Relaxed surfaces of Ra2CdO3 (Imm2)

Miller indices refer to the conventional cell with roughly a = 4.5 Å, b = 14.0 Å, c = 3.9 Å. A slab's termination, or an adsorbate's site, needn't be the most stable one. Unless it was free, the lattice is the bulk crystal's, which may come from another functional.

A (010) slab (3 Cd, 9 O and 6 Ra atoms), relaxed in r2SCAN+rVV10:
18
Lattice="3.8588 0 0 0 4.466 0 0 0 34.3162" pbc="T T F"
Ra 2.028 2.233 8.151
O 2.024 0 9.157
O 0.097 2.233 9.889
Cd 0.096 0 10.259
Ra 2.03 2.233 12.207
O 0.063 0 12.443
O 1.946 2.233 14.943
Ra 0.145 0 15.081
O 2.156 0 17.158
Cd 2.044 2.233 17.158
Ra 0.145 0 19.235
O 1.946 2.233 19.373
O 0.063 0 21.873
Ra 2.03 2.233 22.11
Cd 0.096 0 24.057
O 0.097 2.233 24.428
O 2.024 0 25.16
Ra 2.028 2.233 26.165

A (010) slab (4 Cd, 12 O and 8 Ra atoms), relaxed in r2SCAN+rVV10 with the first 8 atoms held:
24
Lattice="3.8588 0 0 0 4.466 0 0 0 41.3319" pbc="T T F"
O 2.132 0 17.158
Cd 1.868 2.233 17.158
Ra 3.855 0 19.262
O 1.661 2.233 19.34
O 3.59 0 21.992
Ra 1.925 2.233 22.07
Cd 3.797 0 24.174
O 0.203 2.233 24.174
Ra 1.884 2.233 8.155
O 1.875 0 9.16
O 3.814 2.233 9.89
Cd 3.806 0 10.262
Ra 1.881 2.233 12.212
O 3.739 0 12.442
O 1.746 2.233 14.949
Ra 0.026 0 15.082
Ra 1.956 2.233 26.25
O 3.675 0 26.383
O 1.809 2.233 28.89
Ra 3.811 0 29.12
Cd 1.876 2.233 31.07
O 1.885 0 31.442
O 3.805 2.233 32.172
Ra 3.814 0 33.177
